Relaxed surfaces of RbK2Ag3Sb2 (R-3m)

Miller indices refer to the conventional cell with roughly a = 6.1 Å, c = 22.9 Å. A slab's termination, or an adsorbate's site, needn't be the most stable one. Unless it was free, the lattice is the bulk crystal's, which may come from another functional.

A (0001) slab (12 Ag, 8 K, 4 Rb and 8 Sb atoms), relaxed in r2SCAN+rVV10:
32
Lattice="6.1267 0 0 0 10.6117 0 0 0 31.0405" pbc="T T F"
Rb 0 0.005 8.454
K 0 6.886 9.63
Sb 3.063 8.903 9.62
Sb 0 3.478 9.698
K 3.063 1.963 9.842
Ag 3.063 7.103 11.687
Ag 1.554 9.727 11.742
Ag 4.573 9.727 11.742
Ag 0 1.766 11.796
Ag 1.513 4.416 11.758
Ag 4.614 4.416 11.758
K 3.063 1.77 13.71
K 0 7.073 13.687
Sb 3.063 5.35 13.769
Sb 0 10.569 13.807
Rb 0 3.552 15.496
Rb 3.063 8.828 15.544
Sb 3.063 1.812 17.233
Sb 0 7.031 17.272
K 0 10.61 17.33
K 3.063 5.308 17.354
Ag 3.063 0.002 19.244
Ag 1.509 2.653 19.298
Ag 4.617 2.653 19.298
Ag 1.551 7.965 19.282
Ag 4.576 7.965 19.282
Ag 0 5.277 19.353
K 0 10.418 21.198
Sb 3.063 8.902 21.342
Sb 0 3.477 21.42
K 3.063 5.494 21.411
Rb 3.063 1.763 22.587

A (0001) slab (6 Ag, 4 K, 2 Rb and 4 Sb atoms), relaxed in r2SCAN+rVV10 with the first 8 atoms held:
16
Lattice="6.1267 0 0 -3.0633 5.3058 0 0 0 29.3127" pbc="T T F"
Ag 0 1.769 11.735
Ag -1.532 4.422 11.735
Ag 1.532 4.422 11.735
K 3.063 1.769 13.696
Sb 0 0 13.792
Rb 0 3.537 15.52
Sb 3.063 1.769 17.248
K 0 0 17.344
Rb 0 0 8.268
Sb 0 3.537 9.596
K 3.063 1.769 10.04
Ag -1.527 2.656 19.31
Ag 1.527 2.656 19.31
Ag 0 5.301 19.31
Sb 0 3.537 21.338
K 0 0 21.7
